Relaxed structures: Ia-3 In2O3(100) on I4/mmm CaO2(001)

1 cell of In2O3(100) on 10 of CaO2(001), with [010] along [130]; the film is strained by +2.0% and +2.0% in the plane and −1.9% along its normal. The learned potential PET-MAD placed the film on the substrate, for up to three pairs of terminations. DFT then relaxed up to 6 Å on each side of the interface, with the rest of the substrate held and the rest of the film rigid, and the same atoms of each slab alone.

The interface (60 Ca, 64 In and 216 O atoms), relaxed in r2SCAN+rVV10:
340
Lattice="3.2731 9.8194 0 -9.8194 3.2731 0 0 0 56" pbc="T T F"
O -6.549 3.264 7.6
O -3.276 3.264 7.6
O -0.002 3.264 7.6
O -6.549 6.537 7.6
O -3.276 6.537 7.6
O -0.002 6.537 7.6
O -6.549 9.81 7.6
O -3.276 9.81 7.6
O -0.003 9.81 7.6
O 3.271 9.81 7.6
Ca -1.639 1.629 8.422
Ca -8.185 4.902 8.422
Ca -4.912 4.902 8.422
Ca -1.639 4.902 8.422
Ca 1.634 4.902 8.422
Ca -4.912 8.175 8.422
Ca -1.639 8.175 8.422
Ca 1.634 8.175 8.422
Ca -4.912 11.449 8.422
Ca -1.639 11.449 8.422
O -6.546 3.267 9.109
O -3.273 3.267 9.109
O 0 3.267 9.109
O -6.546 6.54 9.109
O -3.273 6.54 9.109
O 0 6.54 9.109
O -6.546 9.813 9.109
O -3.273 9.813 9.109
O 0 9.813 9.109
O -6.546 13.086 9.109
O -4.924 1.641 10.962
O -1.651 1.641 10.962
O -8.197 4.914 10.962
O -4.924 4.914 10.962
O -1.651 4.914 10.962
O 1.622 4.914 10.962
O -4.924 8.188 10.962
O -1.651 8.188 10.962
O 1.622 8.188 10.962
O -4.924 11.461 10.962
Ca -6.556 3.274 11.723
Ca -3.283 3.274 11.723
Ca -0.01 3.274 11.723
Ca -6.556 6.547 11.723
Ca -3.283 6.547 11.723
Ca -0.01 6.547 11.723
Ca -6.556 9.82 11.723
Ca -3.283 9.82 11.723
Ca -0.01 9.82 11.723
Ca 3.264 9.82 11.723
O -4.91 1.637 12.459
O -1.637 1.637 12.459
O -8.183 4.91 12.459
O -4.91 4.91 12.459
O -1.637 4.91 12.459
O 1.637 4.91 12.459
O -4.91 8.183 12.459
O -1.637 8.183 12.459
O 1.637 8.183 12.459
O -4.91 11.456 12.459
O 0 0 14.273
O -6.546 3.273 14.273
O -3.273 3.273 14.273
O 0 3.273 14.273
O -6.546 6.546 14.273
O -3.273 6.546 14.273
O 0 6.546 14.273
O -6.546 9.819 14.273
O -3.273 9.819 14.273
O 0 9.819 14.273
Ca -4.91 1.637 15.024
Ca -1.637 1.637 15.024
Ca -8.183 4.91 15.024
Ca -4.91 4.91 15.024
Ca -1.637 4.91 15.024
Ca 1.637 4.91 15.024
Ca -4.91 8.183 15.024
Ca -1.637 8.183 15.024
Ca 1.637 8.183 15.024
Ca -4.91 11.456 15.024
O 0 0 15.776
O -6.546 3.273 15.776
O -3.273 3.273 15.776
O 0 3.273 15.776
O -6.546 6.546 15.776
O -3.273 6.546 15.776
O 0 6.546 15.776
O -6.546 9.819 15.776
O -3.273 9.819 15.776
O 0 9.819 15.776
O -4.91 1.637 17.589
O -1.637 1.637 17.589
O -8.183 4.91 17.589
O -4.91 4.91 17.589
O -1.637 4.91 17.589
O 1.637 4.91 17.589
O -4.91 8.183 17.589
O -1.637 8.183 17.589
O 1.637 8.183 17.589
O -4.91 11.456 17.589
Ca 0 0 18.341
Ca -6.546 3.273 18.341
Ca -3.273 3.273 18.341
Ca 0 3.273 18.341
Ca -6.546 6.546 18.341
Ca -3.273 6.546 18.341
Ca 0 6.546 18.341
Ca -6.546 9.819 18.341
Ca -3.273 9.819 18.341
Ca 0 9.819 18.341
O -4.91 1.637 19.093
O -1.637 1.637 19.093
O -8.183 4.91 19.093
O -4.91 4.91 19.093
O -1.637 4.91 19.093
O 1.637 4.91 19.093
O -4.91 8.183 19.093
O -1.637 8.183 19.093
O 1.637 8.183 19.093
O -4.91 11.456 19.093
O 0 0 20.906
O -6.546 3.273 20.906
O -3.273 3.273 20.906
O 0 3.273 20.906
O -6.546 6.546 20.906
O -3.273 6.546 20.906
O 0 6.546 20.906
O -6.546 9.819 20.906
O -3.273 9.819 20.906
O 0 9.819 20.906
Ca -1.6 1.657 21.469
Ca -4.93 4.88 21.47
Ca -8.182 8.171 21.544
Ca -1.633 8.16 21.508
Ca -1.629 11.439 21.586
Ca -4.918 11.456 21.588
Ca -1.638 4.892 21.805
Ca -4.923 8.187 21.778
Ca 1.659 8.164 21.82
Ca -8.172 4.894 22.051
O -6.445 3.114 22.385
O -3.287 3.207 22.411
O -0.041 3.341 22.39
O -6.472 6.51 22.39
O -3.314 6.51 22.406
O -0.031 6.6 22.398
O -3.2 9.747 22.401
O -6.544 9.797 22.401
O -0.003 9.833 22.411
O 3.209 9.833 22.391
O -1.67 5.031 24.208
O -7.644 4.358 24.264
O -8.677 5.409 24.271
O -4.738 7.896 24.405
O 1.374 8.471 24.395
O -7.666 8.678 24.538
O -5.481 10.962 24.488
O -5.054 1.803 24.715
Ca -6.709 6.588 24.687
O -1.801 8.331 24.678
Ca -6.39 13.039 24.7
Ca 0.202 6.432 24.772
Ca -3.54 9.953 24.767
Ca -3.193 3.361 24.945
O -1.657 1.668 24.996
O -4.863 4.933 25.064
Ca -3.134 6.5 25.13
Ca -0.175 9.952 25.06
O -1.471 4.828 25.673
O -4.917 11.457 25.8
O 1.593 4.939 25.862
O -4.829 8.1 25.889
O 1.688 8.336 25.851
Ca 0.063 3.115 26.048
Ca -6.474 3.328 26.032
O -1.25 7.85 25.971
O -1.962 11.07 26.114
O -2.268 1.695 26.373
Ca -6.561 9.836 26.376
O -4.315 4.87 26.468
O -9.433 4.177 26.707
O -6.971 5.642 26.691
In -5.364 6.54 27.611
In 2.019 9.869 27.593
In -1.686 8.298 27.962
In -8.192 4.903 28.194
O -3.476 7.021 28.494
O 2.652 8.006 28.501
O -6 8.413 28.501
O 0.14 9.468 28.518
O -7.191 3.038 28.615
O 0.609 3.524 28.582
O -0.753 6.787 29.067
O -2.618 9.726 29.113
O -0.122 0.854 29.37
O -6.485 5.742 29.374
In -7.499 7.556 29.821
In 0.977 7.736 29.844
In -5.668 12.136 29.828
In -4.332 8.7 29.853
In -2.409 5.927 30.014
In -0.917 10.545 30.038
In -0.624 2.73 30.1
In -5.973 3.874 30.121
O -2.405 1.749 30.828
O -4.189 4.88 30.817
O 1.455 5.911 30.861
O -4.808 10.517 30.877
O -5.112 2.241 31.245
O -1.486 4.39 31.207
O -7.681 3.483 31.335
O -8.751 6.402 31.33
O -3.03 7.492 31.286
O -5.811 7.96 31.344
O 2.459 8.466 31.344
O -0.316 8.954 31.288
In -3.294 3.317 32.077
In -6.584 9.852 32.088
In 0.32 4.86 32.422
In -4.651 6.506 32.408
In 1.309 9.926 32.41
In -3.664 11.575 32.432
In -8.217 4.943 32.784
In -1.671 8.219 32.776
O -0.196 0.61 33.49
O -6.422 6.005 33.492
O -0.866 6.291 33.487
O -2.476 10.145 33.489
O -2.727 1.905 33.596
O -3.888 4.71 33.597
O 1.931 5.804 33.594
O -5.274 10.63 33.599
O -7.243 3.329 33.987
O 0.627 3.285 33.984
O -3.422 7.51 33.981
O 0.081 8.923 33.983
In -0.96 2.163 34.909
In -5.654 4.45 34.91
In -2.489 5.763 34.907
In 0.676 7.074 34.907
In -7.4 7.399 34.908
In -4.016 9.359 34.907
In -0.851 10.671 34.909
In -5.764 12.309 34.91
O -5.057 2.601 35.833
O -1.559 4.013 35.832
O -5.608 8.24 35.831
O 2.262 8.195 35.832
O 0.293 0.894 36.227
O -6.911 5.722 36.22
O -1.09 6.814 36.221
O -2.25 9.62 36.222
O -2.502 1.382 36.329
O -4.113 5.235 36.328
O 1.439 5.518 36.328
O -4.784 10.913 36.326
In -3.307 3.308 37.06
In -6.582 9.854 37.059
In -0.363 5.054 37.397
In -5.27 6.693 37.396
In 1.927 9.741 37.398
In -2.981 11.379 37.396
In -8.216 4.945 37.736
In -1.671 8.216 37.735
O -7.412 3.018 38.465
O 0.797 3.599 38.467
O -3.469 7.156 38.468
O 0.124 9.278 38.47
O -4.615 2.531 38.572
O -2.001 4.083 38.577
O 2.658 7.983 38.575
O -6 8.451 38.574
O -0.149 0.963 38.96
O -6.465 5.65 38.961
O -0.697 6.602 38.965
O -2.647 9.831 38.962
In -0.743 2.813 39.886
In -5.87 3.8 39.886
In -2.491 5.763 39.888
In -7.398 7.398 39.887
In 0.893 7.723 39.888
In -4.233 8.71 39.888
In -0.854 10.672 39.886
In -5.762 12.309 39.885
O -2.335 1.694 40.809
O -4.284 4.922 40.81
O 1.489 5.874 40.812
O -4.832 10.559 40.81
O 1.023 3.074 41.2
O -7.636 3.541 41.199
O -2.98 7.44 41.205
O -0.364 8.995 41.199
O -5.108 2.245 41.306
O -1.511 4.366 41.304
O -5.775 7.928 41.307
O 2.433 8.508 41.306
In -3.309 3.308 41.99
In -6.58 9.854 42.026
In 0.265 4.848 42.382
In -4.591 6.475 42.371
In 1.248 9.96 42.368
In -3.609 11.587 42.384
In -8.217 4.944 42.745
In -1.67 8.218 42.677
O -2.794 1.861 43.44
O -3.821 4.753 43.44
O -0.872 6.338 43.383
O -2.472 10.095 43.382
O -0.243 0.638 43.639
O 1.89 5.853 43.575
O -6.374 5.98 43.64
O -5.232 10.581 43.575
O -3.411 7.484 43.91
O 0.071 8.951 43.909
O 0.705 3.242 43.975
O -7.322 3.378 43.977
In -1.181 2.254 44.772
In -5.432 4.364 44.775
In 0.572 7.145 44.847
In -7.366 7.483 44.796
In -3.91 9.29 44.847
In -5.794 12.225 44.794
In -2.529 5.836 44.947
In -0.812 10.598 44.947
O -5.164 2.496 45.502
O -1.464 4.116 45.513
O 2.28 8.107 45.667
O -5.621 8.332 45.663
O -2.522 1.529 46.209
O -4.095 5.089 46.214
O -0.965 6.768 46.184
O -2.373 9.664 46.187
O 1.558 5.256 46.539
O -4.894 11.179 46.539
In -6.578 9.856 46.629
In -3.301 3.31 47.223
In -0.483 5.001 47.173
In -2.855 11.436 47.173
O -4.898 2.596 48.368
O -1.704 4.016 48.375

The strained slab of Ia-3 In2O3(100) alone (64 In and 96 O atoms), relaxed in r2SCAN+rVV10:
160
Lattice="3.2731 9.8194 0 -9.8194 3.2731 0 0 0 35.84" pbc="T T F"
O -0.024 0.962 6.958
O -6.591 5.64 6.958
In -8.217 4.938 8.039
In -5.379 6.63 8.162
In 2.037 9.792 8.162
In -1.671 8.211 8.646
O -3.347 6.882 8.776
O 0.005 9.539 8.777
O -7.455 3.191 9.109
O 0.839 3.412 9.108
O 2.539 8.02 9.135
O -5.88 8.402 9.135
O -0.726 6.718 9.672
O -2.617 9.704 9.671
O -0.321 0.829 9.864
O -6.295 5.773 9.863
In -7.432 7.461 10.373
In -5.731 12.234 10.374
In -0.515 2.717 10.544
In -6.101 3.885 10.546
In -2.452 5.85 10.523
In 0.997 7.651 10.473
In -4.339 8.771 10.474
In -0.891 10.572 10.523
O -2.432 1.744 11.34
O -4.185 4.859 11.341
O 1.498 5.84 11.406
O -4.84 10.582 11.408
O -5.165 2.264 11.68
O -1.451 4.339 11.679
O -3.02 7.475 11.755
O -0.323 8.947 11.755
O -7.711 3.495 11.877
O -8.724 6.38 11.875
O -5.777 7.972 11.948
O 2.434 8.45 11.947
In -3.308 3.301 12.568
In -6.581 9.848 12.638
In 0.322 4.834 12.941
In -4.646 6.473 12.927
In 1.301 9.948 12.926
In -3.665 11.588 12.944
In -8.218 4.938 13.328
In -1.671 8.211 13.285
O -0.197 0.604 14.012
O -6.422 5.998 14.014
O -0.866 6.284 14.009
O -2.477 10.139 14.011
O -2.728 1.899 14.118
O -3.889 4.703 14.118
O 1.93 5.798 14.116
O -5.275 10.623 14.12
O -7.244 3.323 14.509
O 0.626 3.279 14.506
O -3.423 7.503 14.503
O 0.081 8.917 14.505
In -0.96 2.157 15.431
In -5.654 4.444 15.432
In -2.489 5.756 15.429
In 0.676 7.067 15.429
In -7.401 7.393 15.43
In -4.017 9.353 15.429
In -0.852 10.665 15.431
In -5.764 12.303 15.431
O -5.058 2.594 16.355
O -1.559 4.007 16.354
O -5.608 8.234 16.353
O 2.261 8.189 16.354
O 0.292 0.888 16.749
O -6.911 5.715 16.742
O -1.09 6.808 16.742
O -2.251 9.613 16.744
O 1.438 5.512 16.85
O -4.784 10.906 16.848
O -2.502 1.375 16.851
O -4.113 5.228 16.85
In -3.308 3.302 17.582
In -6.583 9.847 17.58
In -0.363 5.048 17.919
In -5.27 6.686 17.918
In 1.927 9.735 17.92
In -2.981 11.373 17.918
In -8.216 4.938 18.257
In -1.672 8.21 18.257
O -7.412 3.011 18.987
O 0.796 3.592 18.989
O -3.47 7.15 18.99
O 0.124 9.271 18.992
O -4.616 2.525 19.094
O -2.002 4.077 19.099
O 2.658 7.976 19.097
O -6.001 8.445 19.096
O -0.149 0.957 19.481
O -6.465 5.644 19.483
O -0.698 6.596 19.487
O -2.647 9.825 19.484
In -0.744 2.807 20.407
In -5.871 3.794 20.407
In -2.491 5.757 20.409
In -7.398 7.392 20.409
In 0.892 7.717 20.41
In -4.233 8.703 20.409
In -0.855 10.666 20.408
In -5.763 12.302 20.407
O -2.335 1.687 21.331
O -4.285 4.916 21.332
O 1.488 5.867 21.333
O -4.832 10.553 21.332
O 1.022 3.067 21.722
O -7.637 3.534 21.72
O -2.981 7.434 21.727
O -0.365 8.988 21.72
O -5.108 2.239 21.828
O -1.511 4.36 21.826
O -5.775 7.921 21.829
O 2.433 8.502 21.828
In -3.309 3.301 22.512
In -6.581 9.848 22.548
In 0.265 4.842 22.904
In -4.592 6.468 22.893
In 1.247 9.954 22.89
In -3.609 11.58 22.905
In -1.671 8.211 23.199
In -8.218 4.938 23.267
O -0.872 6.332 23.905
O -2.472 10.089 23.904
O -2.795 1.855 23.962
O -3.821 4.746 23.962
O 1.89 5.847 24.096
O -5.232 10.575 24.097
O -0.243 0.632 24.16
O -6.375 5.973 24.162
O -3.412 7.477 24.432
O 0.071 8.944 24.431
O 0.704 3.235 24.497
O -7.323 3.371 24.499
In -1.182 2.247 25.294
In -5.433 4.357 25.297
In -7.366 7.477 25.318
In -5.794 12.219 25.316
In 0.572 7.138 25.369
In -3.91 9.284 25.369
In -2.53 5.83 25.468
In -0.813 10.592 25.469
O -5.165 2.49 26.024
O -1.464 4.109 26.035
O 2.28 8.101 26.189
O -5.622 8.326 26.185
O -2.522 1.523 26.73
O -4.095 5.083 26.736
O -0.966 6.762 26.705
O -2.374 9.657 26.708
O 1.557 5.25 27.061
O -4.894 11.172 27.061
In -6.578 9.85 27.151
In -3.301 3.304 27.745
In -0.483 4.994 27.695
In -2.856 11.43 27.694
O -4.898 2.589 28.89
O -1.704 4.01 28.897

The interface (60 Ca, 64 In and 216 O atoms), relaxed in r2SCAN+rVV10:
340
Lattice="3.2731 9.8194 0 -9.8194 3.2731 0 0 0 53.76" pbc="T T F"
O -6.549 3.264 6.548
O -3.276 3.264 6.548
O -0.002 3.264 6.548
O -6.549 6.537 6.548
O -3.276 6.537 6.548
O -0.002 6.537 6.548
O -6.549 9.81 6.548
O -3.276 9.81 6.548
O -0.003 9.81 6.548
O 3.271 9.81 6.548
Ca -1.639 1.629 7.371
Ca -8.185 4.902 7.371
Ca -4.912 4.902 7.371
Ca -1.639 4.902 7.371
Ca 1.634 4.902 7.371
Ca -4.912 8.175 7.371
Ca -1.639 8.175 7.371
Ca 1.634 8.175 7.371
Ca -4.912 11.449 7.371
Ca -1.639 11.449 7.371
O -6.546 3.267 8.057
O -3.273 3.267 8.057
O 0 3.267 8.057
O -6.546 6.54 8.057
O -3.273 6.54 8.057
O 0 6.54 8.057
O -6.546 9.813 8.057
O -3.273 9.813 8.057
O 0 9.813 8.057
O -6.546 13.086 8.057
O -4.924 1.641 9.91
O -1.651 1.641 9.91
O -8.197 4.914 9.91
O -4.924 4.914 9.91
O -1.651 4.914 9.91
O 1.622 4.914 9.91
O -4.924 8.188 9.91
O -1.651 8.188 9.91
O 1.622 8.188 9.91
O -4.924 11.461 9.91
Ca -6.556 3.274 10.672
Ca -3.283 3.274 10.672
Ca -0.01 3.274 10.672
Ca -6.556 6.547 10.672
Ca -3.283 6.547 10.672
Ca -0.01 6.547 10.672
Ca -6.556 9.82 10.672
Ca -3.283 9.82 10.672
Ca -0.01 9.82 10.672
Ca 3.264 9.82 10.672
O -4.91 1.637 11.408
O -1.637 1.637 11.408
O -8.183 4.91 11.408
O -4.91 4.91 11.408
O -1.637 4.91 11.408
O 1.637 4.91 11.408
O -4.91 8.183 11.408
O -1.637 8.183 11.408
O 1.637 8.183 11.408
O -4.91 11.456 11.408
O 0 0 13.221
O -6.546 3.273 13.221
O -3.273 3.273 13.221
O 0 3.273 13.221
O -6.546 6.546 13.221
O -3.273 6.546 13.221
O 0 6.546 13.221
O -6.546 9.819 13.221
O -3.273 9.819 13.221
O 0 9.819 13.221
Ca -4.91 1.637 13.973
Ca -1.637 1.637 13.973
Ca -8.183 4.91 13.973
Ca -4.91 4.91 13.973
Ca -1.637 4.91 13.973
Ca 1.637 4.91 13.973
Ca -4.91 8.183 13.973
Ca -1.637 8.183 13.973
Ca 1.637 8.183 13.973
Ca -4.91 11.456 13.973
O 0 0 14.725
O -6.546 3.273 14.725
O -3.273 3.273 14.725
O 0 3.273 14.725
O -6.546 6.546 14.725
O -3.273 6.546 14.725
O 0 6.546 14.725
O -6.546 9.819 14.725
O -3.273 9.819 14.725
O 0 9.819 14.725
O -4.91 1.637 16.538
O -1.637 1.637 16.538
O -8.183 4.91 16.538
O -4.91 4.91 16.538
O -1.637 4.91 16.538
O 1.637 4.91 16.538
O -4.91 8.183 16.538
O -1.637 8.183 16.538
O 1.637 8.183 16.538
O -4.91 11.456 16.538
Ca 0 0 17.29
Ca -6.546 3.273 17.29
Ca -3.273 3.273 17.29
Ca 0 3.273 17.29
Ca -6.546 6.546 17.29
Ca -3.273 6.546 17.29
Ca 0 6.546 17.29
Ca -6.546 9.819 17.29
Ca -3.273 9.819 17.29
Ca 0 9.819 17.29
O -4.91 1.637 18.041
O -1.637 1.637 18.041
O -8.183 4.91 18.041
O -4.91 4.91 18.041
O -1.637 4.91 18.041
O 1.637 4.91 18.041
O -4.91 8.183 18.041
O -1.637 8.183 18.041
O 1.637 8.183 18.041
O -4.91 11.456 18.041
O 0 0 19.855
O -6.546 3.273 19.855
O -3.273 3.273 19.855
O 0 3.273 19.855
O -6.546 6.546 19.855
O -3.273 6.546 19.855
O 0 6.546 19.855
O -6.546 9.819 19.855
O -3.273 9.819 19.855
O 0 9.819 19.855
Ca -1.633 1.61 20.441
Ca -8.16 4.881 20.401
Ca -1.632 4.943 20.468
Ca -4.927 8.223 20.476
Ca 1.615 8.201 20.511
Ca -4.963 4.927 20.746
Ca 1.605 4.899 20.659
Ca -1.609 8.215 20.744
Ca -1.686 11.466 20.652
Ca -4.94 11.556 20.983
O -0.044 3.225 21.341
O -3.171 3.304 21.34
O -3.316 6.554 21.335
O -6.639 9.859 21.326
O 0.055 9.906 21.344
O -0.049 0.1 21.352
O -6.54 3.333 21.361
O -0.034 6.504 21.354
O -6.602 6.575 21.354
O -3.351 9.822 21.35
O -1.701 8.468 23.099
O -1.474 11.396 23.232
O -4.721 5.155 23.3
O -7.918 7.657 23.305
O -5.271 11.446 23.324
O -1.442 4.881 23.506
O 1.053 7.706 23.511
O -4.889 8.334 23.464
Ca -6.896 9.793 23.537
Ca 0.095 2.975 23.639
Ca -3.394 3.313 23.636
Ca -2.986 6.686 23.589
O -1.122 1.005 23.797
Ca 0.069 9.735 23.887
Ca -3.268 10 23.901
Ca -6.15 6.598 24.42
O -4.979 4.544 24.626
O -7.922 4.913 24.598
O -1.578 8.212 24.564
O -4.524 11.721 24.552
O -1.871 1.934 24.686
O 1.469 4.759 24.689
O -1.496 11.406 24.738
O -5.309 8.967 24.756
O 1.592 8.007 24.887
O -1.837 4.788 24.961
Ca -0.096 6.434 25.061
Ca -6.363 12.688 25.34
O -4.012 6.925 25.495
O -8.977 5.182 25.61
Ca -6.432 3.186 25.72
In -3.701 5.271 26.517
In -8.555 6.94 26.655
In -1.79 1.992 26.823
In -4.823 8.345 26.786
O -6.57 6.945 27.014
O -8 2.808 27.33
O 2.229 9.879 27.304
O -2.442 3.949 27.426
O 0.555 5.488 27.402
O -3.135 9.483 27.431
O -5.263 4.224 27.471
O -5.939 9.825 27.797
O -3.44 1.324 27.926
O -0.083 2.684 27.982
O -4.053 6.773 28.186
In -9.188 3.968 28.631
In -4.254 10.97 28.578
In -0.911 4.505 28.835
In -5.882 5.914 28.794
In -7.587 9.143 28.793
In 0.759 9.511 28.833
In -4.141 3.059 28.861
In -2.62 8.097 28.93
O -5.771 1.978 29.691
O -7.701 5.183 29.669
O -1.814 6.258 29.707
O 1.579 7.691 29.669
O -6.415 7.708 30.023
O -0.933 8.876 30.045
O -1.111 0.632 30.107
O -2.341 3.449 30.111
O -5.23 12.312 30.13
O 0.701 5.035 30.198
O -3.806 9.364 30.151
O -4.919 4.604 30.274
In -6.757 3.578 30.904
In -0.14 6.943 30.921
In -8.006 6.767 31.225
In -2.151 10.319 31.24
In -3.106 5.166 31.257
In 2.826 8.676 31.259
In -1.775 2.014 31.593
In -5.104 8.532 31.578
O 0.006 3.06 32.312
O -4.266 6.62 32.314
O -5.868 10.473 32.316
O -0.322 10.762 32.311
O -6.124 2.232 32.418
O -7.284 5.042 32.422
O -1.464 6.137 32.42
O 1.147 7.684 32.42
O -0.818 0.384 32.805
O -2.773 3.617 32.807
O -6.816 7.84 32.811
O -3.319 9.253 32.807
In -4.359 2.494 33.731
In -0.978 4.456 33.733
In -9.053 4.781 33.731
In -5.885 6.092 33.733
In -2.723 7.404 33.733
In 0.66 9.366 33.731
In -7.415 9.69 33.733
In -4.248 11.002 33.731
O -8.451 2.93 34.655
O -4.954 4.343 34.656
O 0.817 5.295 34.657
O -1.134 8.525 34.656
O -3.102 1.227 35.044
O -0.49 2.776 35.046
O -5.647 9.953 35.044
O -7.507 5.563 35.149
O -4.487 7.14 35.051
O -1.959 5.854 35.153
O 1.642 7.969 35.152
O -2.629 11.527 35.151
In -6.703 3.637 35.882
In -0.158 6.912 35.884
In 1.15 3.745 36.219
In -3.759 5.379 36.222
In -1.466 10.075 36.22
In -6.377 11.715 36.22
In -1.795 2 36.559
In -5.069 8.549 36.559
O -2.595 3.927 37.294
O -6.868 7.489 37.289
O -3.267 9.607 37.291
O 2.28 9.893 37.292
O -8.011 2.864 37.398
O -5.399 4.411 37.398
O 0.422 5.505 37.396
O -0.738 8.315 37.4
O -3.543 1.293 37.789
O -0.046 2.707 37.786
O -4.092 6.931 37.783
O -6.046 10.164 37.785
In -4.142 3.144 38.712
In -9.269 4.131 38.711
In -0.975 4.455 38.71
In -5.886 6.093 38.709
In -2.506 8.054 38.709
In -7.632 9.041 38.709
In 0.662 9.365 38.711
In -4.251 11.002 38.711
O -5.729 2.022 39.635
O -7.68 5.251 39.634
O -1.905 6.204 39.633
O 1.592 7.616 39.634
O -1.214 0.594 40.029
O -2.373 3.407 40.022
O -6.375 7.773 40.022
O -3.763 9.322 40.024
O -4.904 4.696 40.13
O 0.644 4.981 40.13
O -0.96 8.836 40.128
O -5.232 12.4 40.131
In -6.726 3.606 40.864
In -0.131 6.918 40.854
In -3.067 5.156 41.173
In -8.052 6.763 41.154
In 2.779 8.685 41.222
In -2.132 10.29 41.183
In -1.688 2.071 41.519
In -5.104 8.536 41.511
O -0.287 10.868 42.101
O -5.926 10.418 42.239
O 0.022 3.15 42.264
O -1.43 6.101 42.298
O -7.378 4.97 42.356
O -4.308 6.605 42.386
O 1.163 7.75 42.429
O -6.17 2.167 42.475
O -2.7 3.689 42.697
O -3.411 9.203 42.746
O -0.797 0.416 42.797
O -6.846 7.754 42.761
In -4.247 2.588 43.516
In -2.62 7.359 43.509
In -5.957 5.958 43.588
In -7.567 9.532 43.603
In 0.604 9.572 43.624
In -4.339 10.868 43.701
In -9.132 5.039 43.823
In -1.056 4.505 43.951
O -1.191 8.656 44.295
O -4.969 4.284 44.462
O -8.507 3.021 44.588
O 0.624 5.717 44.736
O -3.425 1.347 44.93
O -5.939 10.037 44.944
O -0.687 2.747 44.951
O -2.158 6.022 45.032
O -7.359 5.519 45.136
In -6.646 3.614 45.423
O 1.215 8.613 45.521
O -3.111 11.366 45.524
In -6.669 11.822 45.572
In -0.5 7.147 45.782
In -1.514 10.044 45.963
O -1.273 8.467 47.163

The strained slab of Ia-3 In2O3(100) alone (64 In and 96 O atoms), relaxed in r2SCAN+rVV10:
160
Lattice="3.2731 9.8194 0 -9.8194 3.2731 0 0 0 35.84" pbc="T T F"
O -3.986 7.03 6.989
In -3.739 5.452 8.188
In -4.78 8.333 8.37
O -2.163 4.117 8.631
In -8.433 6.907 8.551
O -6.498 6.887 8.641
In -1.907 2.044 8.696
O 2.076 9.956 9.001
O -3.113 9.466 9.107
O -7.867 2.918 9.195
O -5.107 4.337 9.216
O 0.68 5.416 9.212
O -5.896 9.761 9.416
O -0.049 2.633 9.548
O -3.554 1.395 9.712
O -4.084 6.843 9.852
In -4.215 10.992 10.171
In -9.239 3.887 10.312
In -0.925 4.596 10.447
In -5.883 5.912 10.517
In -7.526 9.21 10.541
In 0.684 9.524 10.548
In -4.303 3.084 10.626
In -2.648 8.134 10.633
O -7.757 5.25 11.349
O -5.848 1.981 11.446
O -1.858 6.28 11.38
O 1.567 7.721 11.378
O -2.368 3.505 11.679
O -6.435 7.729 11.719
O -1.18 0.683 11.793
O -0.963 8.883 11.767
O -3.844 9.382 11.844
O 0.651 5.061 11.92
O -5.302 12.336 11.901
O -4.986 4.621 12.046
In -6.864 3.595 12.617
In -0.173 6.947 12.626
In -3.14 5.196 12.949
In -8.053 6.792 12.919
In 2.772 8.714 12.985
In -2.209 10.333 12.96
In -1.824 2.058 13.27
In -5.144 8.566 13.282
O -0.044 3.085 14.012
O -4.316 6.644 14.014
O -5.918 10.498 14.016
O -0.372 10.787 14.011
O -6.174 2.256 14.118
O -7.334 5.067 14.122
O -1.515 6.162 14.12
O 1.097 7.709 14.12
O -0.869 0.409 14.505
O -2.824 3.642 14.507
O -6.867 7.864 14.511
O -3.369 9.278 14.507
In -4.409 2.519 15.431
In -1.029 4.481 15.432
In -9.103 4.805 15.431
In -5.935 6.117 15.433
In -2.773 7.429 15.433
In 0.609 9.391 15.431
In -7.466 9.715 15.433
In -4.299 11.026 15.431
O -8.501 2.955 16.355
O -5.005 4.368 16.355
O 0.767 5.32 16.357
O -1.185 8.549 16.355
O -3.152 1.252 16.744
O -0.54 2.8 16.745
O -5.697 9.978 16.744
O -7.557 5.588 16.849
O -4.537 7.165 16.75
O -2.009 5.878 16.853
O 1.592 7.994 16.852
O -2.679 11.552 16.851
In -6.754 3.662 17.582
In -0.208 6.936 17.584
In 1.1 3.769 17.919
In -3.809 5.404 17.922
In -1.516 10.1 17.92
In -6.427 11.739 17.92
In -1.845 2.025 18.259
In -5.119 8.573 18.259
O -2.645 3.951 18.994
O -6.919 7.514 18.989
O -3.318 9.631 18.991
O 2.23 9.918 18.992
O -8.061 2.889 19.098
O -5.449 4.436 19.098
O 0.372 5.53 19.096
O -0.788 8.34 19.1
O -3.593 1.318 19.489
O -0.096 2.732 19.485
O -4.142 6.955 19.483
O -6.097 10.188 19.485
In -4.193 3.169 20.412
In -9.32 4.156 20.411
In -1.025 4.48 20.41
In -5.937 6.117 20.409
In -2.557 8.079 20.409
In -7.682 9.065 20.409
In 0.611 9.39 20.411
In -4.302 11.027 20.41
O -5.779 2.047 21.335
O -7.731 5.276 21.334
O -1.955 6.228 21.333
O 1.541 7.641 21.334
O -1.264 0.619 21.729
O -2.424 3.432 21.722
O -6.425 7.798 21.722
O -3.813 9.347 21.724
O -4.954 4.721 21.83
O 0.594 5.005 21.829
O -1.011 8.861 21.828
O -5.282 12.425 21.831
In -6.776 3.631 22.564
In -0.182 6.942 22.554
In -3.118 5.181 22.873
In -8.103 6.788 22.854
In 2.729 8.71 22.922
In -2.182 10.314 22.883
In -1.738 2.095 23.219
In -5.154 8.561 23.211
O -0.337 10.893 23.801
O -5.977 10.443 23.939
O -0.029 3.175 23.964
O -1.48 6.125 23.998
O -7.428 4.995 24.056
O -4.358 6.63 24.085
O 1.113 7.774 24.129
O -6.221 2.192 24.175
O -2.751 3.714 24.397
O -3.461 9.227 24.446
O -0.847 0.441 24.497
O -6.897 7.778 24.461
In -4.298 2.613 25.216
In -2.671 7.384 25.209
In -6.008 5.983 25.288
In -7.618 9.557 25.303
In 0.554 9.596 25.324
In -4.389 10.892 25.401
In -9.182 5.064 25.523
In -1.106 4.529 25.651
O -1.242 8.681 25.995
O -5.019 4.309 26.162
O -8.557 3.046 26.288
O 0.574 5.741 26.436
O -3.475 1.372 26.63
O -5.989 10.062 26.644
O -0.737 2.771 26.651
O -2.208 6.047 26.732
O -7.41 5.544 26.836
In -6.697 3.639 27.123
O 1.165 8.637 27.221
O -3.162 11.39 27.224
In -6.719 11.846 27.272
In -0.55 7.172 27.482
In -1.564 10.069 27.663
O -1.323 8.492 28.863
